Relaxed structures: Pnma SrHfO3(001) on P-4m2 AlInP2(100) [zincblende (110)]

1 cell of SrHfO3(001) on 2 of AlInP2(100), with [100] along [001]; the film is strained by −1.6% and −1.8% in the plane and +1.2% along its normal. The learned potential PET-MAD placed the film on the substrate, for up to three pairs of terminations. DFT then relaxed up to 6 Å on each side of the interface, with the rest of the substrate held and the rest of the film rigid, and the same atoms of each slab alone.

The interface (10 Al, 14 Hf, 10 In, 42 O, 20 P and 14 Sr atoms), relaxed in r2SCAN+rVV10:
110
Lattice="0 5.688 0 -7.9992 0 0 0 0 53.76" pbc="T T F"
P -6.004 3.938 7.324
P -2.005 3.938 7.324
In -4.005 5.266 7.906
In -0.006 5.266 7.906
Al -5.999 2.82 9.412
Al -1.999 2.82 9.412
P -4 1.528 9.462
P 0 1.528 9.462
P -5.998 4.105 11.455
P -1.998 4.105 11.455
In -7.997 5.67 11.502
In -3.997 5.67 11.502
P -4 1.55 13.47
P 0 1.55 13.47
Al -5.999 2.844 13.47
Al -2 2.844 13.47
In -4 0 15.47
In 0 0 15.47
P -5.999 4.138 15.47
P -2 4.138 15.47
P -4 1.55 17.47
P 0 1.55 17.47
Al -5.999 2.844 17.47
Al -2 2.844 17.47
In -4 0 19.47
In 0 0 19.47
P -5.999 4.138 19.47
P -2 4.138 19.47
P -4 1.535 21.494
P 0 1.53 21.495
Al -6.002 2.833 21.455
Al -1.998 2.833 21.455
P -5.999 4.144 23.43
P -2.001 4.144 23.429
In -0.001 0.004 23.536
In -4 5.686 23.521
Al -5.99 2.841 25.394
Al -2.015 2.841 25.392
P -4.001 1.419 25.624
P -0.002 1.475 25.605
O -5.965 3.874 26.838
O -2.046 3.874 26.837
Hf -6.009 5.556 27.987
Hf -2.006 5.556 27.984
Sr -4.006 2.873 28.191
Sr -0.007 2.925 28.188
O -0.008 5.413 28.261
O -4.007 5.46 28.432
O -6.127 1.572 29.164
O -1.887 1.571 29.165
O -6.093 4.379 29.688
O -1.922 4.377 29.684
O -4.008 2.677 30.641
Sr -0.008 5.643 30.84
Hf -5.986 2.712 30.925
Hf -2.029 2.713 30.924
Sr -4.006 5.468 30.914
O -0.008 2.666 31.2
O -5.774 1.102 32.199
O -2.242 1.111 32.207
O -5.7 3.941 32.545
O -2.317 3.954 32.536
O -0.007 5.447 33.393
Sr -4.008 2.571 33.813
Hf -6.007 5.539 33.832
Hf -2.008 5.538 33.831
Sr -0.008 2.819 33.85
O -4.01 5.621 34.267
O -6.316 1.448 35.117
O -1.698 1.435 35.128
O -6.313 4.292 35.461
O -1.703 4.281 35.451
O -4.01 2.771 36.311
Hf -6.008 2.695 36.748
Hf -2.008 2.694 36.748
Sr -0.009 5.662 36.729
Sr -4.007 5.416 36.767
O -0.007 2.608 37.185
O -5.704 1.097 38.032
O -2.314 1.109 38.043
O -5.7 3.941 38.378
O -2.317 3.954 38.368
O -0.007 5.447 39.226
Sr -4.008 2.571 39.645
Sr -0.008 2.819 39.683
Hf -6.007 5.539 39.665
Hf -2.008 5.538 39.664
O -4.01 5.621 40.1
O -6.316 1.448 40.95
O -1.698 1.435 40.961
O -6.313 4.292 41.294
O -1.703 4.281 41.284
O -4.008 2.773 42.178
Hf -6.016 2.726 42.606
Hf -2.002 2.725 42.607
Sr -4.008 5.394 42.553
Sr -0.012 5.657 42.583
O -0.009 2.529 43.032
O -5.742 0.99 43.747
O -2.28 0.993 43.753
O -5.812 3.946 44.231
O -2.198 3.949 44.229
Hf -5.954 0.083 45.47
Hf -2.061 0.084 45.473
Sr -0.006 2.841 45.538
O -0.007 5.356 45.507
Sr -4.006 2.821 45.674
O -4.006 5.302 45.975
O -6.051 1.753 46.427
O -1.958 1.754 46.429

The strained slab of Pnma SrHfO3(001) alone (14 Hf, 42 O and 14 Sr atoms), relaxed in r2SCAN+rVV10:
70
Lattice="0 5.688 0 -7.9992 0 0 0 0 33.6" pbc="T T F"
O -5.963 3.61 7.122
O -2.057 3.609 7.119
O -0.01 0.053 7.571
Sr -0.01 2.527 7.862
Sr -4.01 2.507 8.01
Hf -6.066 5.273 8.085
Hf -1.953 5.272 8.082
O -4.01 5.667 8.058
O -6.201 1.398 9.324
O -1.819 1.395 9.326
O -6.293 4.356 9.797
O -1.722 4.353 9.793
O -4.009 2.834 10.506
Hf -2.018 2.634 10.949
Hf -6 2.632 10.95
Sr -4.007 5.387 10.969
Sr -0.01 5.659 10.996
O -0.01 2.568 11.375
O -5.685 1.073 12.258
O -2.334 1.082 12.265
O -5.702 3.902 12.599
O -2.318 3.915 12.589
O -0.009 5.407 13.447
Sr -4.01 2.532 13.866
Sr -0.01 2.78 13.904
Hf -6.009 5.5 13.886
Hf -2.009 5.499 13.885
O -4.011 5.582 14.321
O -6.318 1.409 15.171
O -1.7 1.396 15.181
O -1.705 4.242 15.505
O -6.315 4.253 15.515
O -4.012 2.732 16.364
Hf -6.01 2.656 16.802
Hf -2.01 2.655 16.802
Sr -4.009 5.377 16.82
Sr -0.011 5.623 16.783
O -0.009 2.569 17.239
O -5.705 1.058 18.086
O -2.316 1.07 18.096
O -5.702 3.902 18.432
O -2.318 3.915 18.422
O -0.009 5.407 19.28
Sr -4.01 2.532 19.699
Sr -0.01 2.78 19.737
Hf -6.009 5.5 19.718
Hf -2.009 5.499 19.718
O -4.011 5.582 20.154
O -6.318 1.409 21.004
O -1.7 1.396 21.014
O -1.705 4.242 21.338
O -6.315 4.253 21.348
O -4.01 2.734 22.232
Sr -4.01 5.355 22.607
Sr -0.014 5.618 22.637
Hf -6.018 2.687 22.66
Hf -2.003 2.686 22.661
O -0.011 2.49 23.086
O -5.744 0.951 23.8
O -2.282 0.954 23.807
O -5.814 3.907 24.285
O -2.2 3.91 24.283
Hf -5.956 0.044 25.524
Hf -2.063 0.045 25.527
Sr -0.008 2.803 25.592
O -0.008 5.317 25.561
Sr -4.008 2.782 25.727
O -4.008 5.263 26.029
O -6.052 1.714 26.481
O -1.96 1.715 26.483

The interface (10 Al, 14 Hf, 10 In, 42 O, 20 P and 14 Sr atoms), relaxed in r2SCAN+rVV10:
110
Lattice="0 5.688 0 -7.9992 0 0 0 0 53.76" pbc="T T F"
P -6.004 3.938 7.259
P -2.005 3.938 7.259
In -4.005 5.266 7.841
In -0.006 5.266 7.841
Al -5.999 2.82 9.348
Al -1.999 2.82 9.348
P -4 1.528 9.397
P 0 1.528 9.397
P -5.998 4.105 11.39
P -1.998 4.105 11.39
In -7.997 5.67 11.438
In -3.997 5.67 11.438
P -4 1.55 13.405
P 0 1.55 13.405
Al -5.999 2.844 13.405
Al -2 2.844 13.405
In -4 0 15.405
In 0 0 15.405
P -5.999 4.138 15.405
P -2 4.138 15.405
P -4 1.55 17.405
P 0 1.55 17.405
Al -5.999 2.844 17.405
Al -2 2.844 17.405
In -4 0 19.405
In 0 0 19.405
P -5.999 4.138 19.405
P -2 4.138 19.405
P -3.999 1.537 21.428
P 0.001 1.529 21.431
Al -6.002 2.833 21.391
Al -1.997 2.833 21.391
P -5.998 4.144 23.365
P -2.002 4.145 23.363
In -4 0.001 23.456
In 0 0.004 23.473
Al -5.977 2.842 25.329
Al -2.001 2.843 25.327
P 0 1.475 25.541
P -3.998 1.421 25.559
O -5.934 3.876 26.773
O -2.015 3.877 26.772
Hf -5.96 5.558 27.921
Hf -1.957 5.559 27.918
Sr -7.966 2.927 28.122
Sr -3.967 2.875 28.126
O -7.96 5.415 28.196
O -3.96 5.463 28.366
O -6.085 1.574 29.098
O -1.844 1.573 29.1
O -6.044 4.381 29.623
O -1.874 4.379 29.619
O -3.962 2.678 30.576
Sr -3.959 5.472 30.848
Sr -7.96 5.645 30.774
Hf -5.941 2.714 30.86
Hf -1.984 2.716 30.858
O -7.962 2.669 31.134
O -5.729 1.104 32.133
O -2.196 1.114 32.142
O -5.655 3.943 32.48
O -2.271 3.956 32.47
O -7.961 5.449 33.328
Sr -3.963 2.573 33.747
Sr -7.962 2.821 33.785
Hf -5.962 5.541 33.767
Hf -1.962 5.54 33.766
O -3.965 5.623 34.202
O -1.653 1.438 35.062
O -6.271 1.45 35.052
O -6.268 4.295 35.396
O -1.658 4.283 35.386
O -3.965 2.773 36.245
Hf -5.963 2.697 36.682
Hf -1.963 2.696 36.683
Sr -3.962 5.418 36.701
Sr -7.963 5.665 36.664
O -7.961 2.611 37.12
O -5.658 1.099 37.967
O -2.269 1.111 37.977
O -5.655 3.943 38.313
O -2.271 3.956 38.303
O -7.961 5.449 39.161
Sr -3.963 2.573 39.58
Sr -7.962 2.821 39.618
Hf -5.962 5.541 39.599
Hf -1.962 5.54 39.599
O -3.965 5.623 40.035
O -1.653 1.438 40.895
O -6.271 1.45 40.885
O -6.268 4.295 41.229
O -1.658 4.283 41.219
O -3.968 2.679 42.084
Hf -5.962 2.742 42.535
Hf -1.965 2.673 42.524
Sr -3.929 5.496 42.499
Sr -7.973 5.63 42.549
O -7.964 2.656 42.94
O -5.755 0.99 43.666
O -2.326 4.193 43.861
O -2.174 1.283 44.044
O -5.699 3.911 44.222
O -7.961 5.475 45.315
Hf -5.913 0.07 45.39
Sr -7.947 2.702 45.443
Hf -2.016 5.243 45.462
Sr -3.933 2.631 45.577
O -3.95 5.601 45.895
O -6.042 1.721 46.399
O -1.897 3.604 46.494

The strained slab of Pnma SrHfO3(001) alone (14 Hf, 42 O and 14 Sr atoms), relaxed in r2SCAN+rVV10:
70
Lattice="0 5.688 0 -7.9992 0 0 0 0 33.6" pbc="T T F"
O -5.918 3.611 7.056
O -2.008 3.61 7.054
O -7.962 0.061 7.505
Sr -7.962 2.533 7.811
Sr -3.963 2.51 7.943
Hf -6.02 5.276 8.017
Hf -1.905 5.275 8.014
O -3.962 5.667 7.992
O -6.149 1.397 9.263
O -1.776 1.395 9.265
O -6.253 4.356 9.727
O -1.669 4.353 9.723
O -3.962 2.844 10.439
Hf -5.953 2.637 10.886
Hf -1.972 2.639 10.884
Sr -3.961 5.396 10.898
Sr -7.962 5.663 10.93
O -7.962 2.569 11.309
O -5.636 1.079 12.194
O -2.289 1.087 12.201
O -5.655 3.907 12.533
O -2.272 3.92 12.524
O -7.961 5.413 13.381
Sr -3.964 2.537 13.8
Sr -7.963 2.785 13.838
Hf -5.963 5.505 13.82
Hf -1.963 5.504 13.819
O -3.965 5.587 14.255
O -6.272 1.414 15.105
O -1.654 1.402 15.116
O -1.659 4.247 15.439
O -6.268 4.259 15.449
O -3.966 2.737 16.299
Hf -5.963 2.661 16.736
Hf -1.964 2.66 16.736
Sr -7.963 5.628 16.717
Sr -3.962 5.382 16.755
O -7.962 2.575 17.173
O -5.659 1.063 18.02
O -2.269 1.075 18.031
O -5.655 3.907 18.366
O -2.272 3.92 18.356
O -7.961 5.413 19.214
Sr -3.964 2.537 19.633
Sr -7.963 2.785 19.671
Hf -5.963 5.505 19.653
Hf -1.963 5.504 19.652
O -3.965 5.587 20.088
O -6.272 1.414 20.938
O -1.654 1.402 20.949
O -1.659 4.247 21.272
O -6.268 4.259 21.282
O -3.968 2.643 22.138
Hf -1.965 2.637 22.578
Hf -5.962 2.706 22.588
Sr -3.929 5.46 22.553
Sr -7.973 5.594 22.602
O -7.964 2.62 22.993
O -5.755 0.954 23.72
O -2.326 4.157 23.915
O -2.175 1.247 24.097
O -5.699 3.875 24.276
Hf -5.914 0.034 25.444
O -7.961 5.439 25.369
Sr -7.947 2.666 25.496
Hf -2.017 5.207 25.515
Sr -3.933 2.595 25.631
O -3.951 5.565 25.948
O -6.042 1.685 26.452
O -1.897 3.568 26.548

The interface (10 Al, 14 Hf, 10 In, 42 O, 20 P and 14 Sr atoms), relaxed in r2SCAN+rVV10:
110
Lattice="0 5.688 0 -7.9992 0 0 0 0 53.76" pbc="T T F"
P -4.002 1.447 7.138
P -0.003 1.447 7.138
Al -6.002 2.474 7.812
Al -2.002 2.474 7.812
In -7.998 0.021 9.262
In -3.998 0.021 9.262
P -5.999 4.163 9.43
P -2 4.163 9.43
P -7.998 1.526 11.349
P -3.999 1.526 11.349
Al -5.998 2.829 11.407
Al -1.998 2.829 11.407
In -4 0 13.379
In 0 0 13.379
P -5.999 4.138 13.379
P -2 4.138 13.379
P -4 1.55 15.378
P 0 1.55 15.378
Al -5.999 2.844 15.378
Al -2 2.844 15.378
In -4 0 17.378
In 0 0 17.378
P -5.999 4.138 17.378
P -2 4.138 17.378
P -4 1.55 19.378
P 0 1.55 19.378
Al -5.999 2.844 19.378
Al -2 2.844 19.378
P -5.995 4.122 21.389
P -1.995 4.131 21.39
In -7.991 5.678 21.369
In -3.999 5.679 21.369
P -7.992 1.548 23.374
P -3.991 1.548 23.375
Al -5.992 2.85 23.418
Al -1.992 2.836 23.404
In -3.946 5.516 25.19
In -0.025 5.517 25.19
P -1.989 3.925 25.491
P -5.99 4.016 25.46
O -3.852 0.772 27.119
O -0.071 0.774 27.118
Sr -5.958 5.437 28.145
Hf -7.954 2.391 28.259
O -5.952 2.375 28.314
Hf -3.949 2.391 28.261
Sr -1.958 5.278 28.267
O -1.952 2.612 28.622
O -7.755 4.198 29.352
O -4.154 4.2 29.35
O -7.844 1.337 29.939
O -4.057 1.338 29.943
O -1.954 5.318 30.761
Sr -1.951 2.33 31.145
Sr -5.952 2.568 31.055
Hf -7.965 5.29 31.098
Hf -3.941 5.288 31.1
O -5.953 5.271 31.456
O -3.697 3.699 32.386
O -0.209 3.708 32.393
O -3.646 0.847 32.735
O -0.262 0.859 32.725
O -5.952 2.352 33.583
Hf -7.952 2.444 34.02
Hf -3.953 2.445 34.021
Sr -1.954 5.165 34.002
Sr -5.953 5.413 34.039
O -1.956 2.526 34.457
O -7.644 4.029 35.317
O -4.262 4.042 35.306
O -7.648 1.186 35.64
O -4.259 1.198 35.65
O -1.956 5.364 36.5
Sr -5.954 2.568 36.919
Hf -7.953 5.288 36.938
Hf -3.954 5.289 36.937
Sr -1.953 2.321 36.956
O -5.952 5.202 37.374
O -3.649 3.69 38.222
O -0.26 3.703 38.232
O -3.646 0.847 38.568
O -0.262 0.859 38.558
O -5.952 2.352 39.415
Sr -1.954 5.165 39.835
Hf -7.952 2.444 39.853
Hf -3.953 2.445 39.854
Sr -5.953 5.413 39.872
O -1.956 2.526 40.29
O -7.644 4.029 41.15
O -4.262 4.042 41.139
O -7.648 1.186 41.473
O -4.259 1.198 41.483
O -1.954 5.367 42.367
Sr -1.954 2.299 42.742
Sr -5.957 2.562 42.772
Hf -7.946 5.318 42.797
Hf -3.962 5.32 42.795
O -5.954 5.122 43.222
O -3.688 3.584 43.936
O -0.226 3.587 43.942
O -3.758 0.852 44.42
O -0.144 0.855 44.419
O -5.952 2.261 45.696
Hf -3.9 2.677 45.659
Hf -0.007 2.677 45.662
Sr -5.951 5.435 45.728
Sr -1.952 5.415 45.863
O -1.952 2.208 46.164
O -7.903 4.347 46.619
O -3.996 4.347 46.617
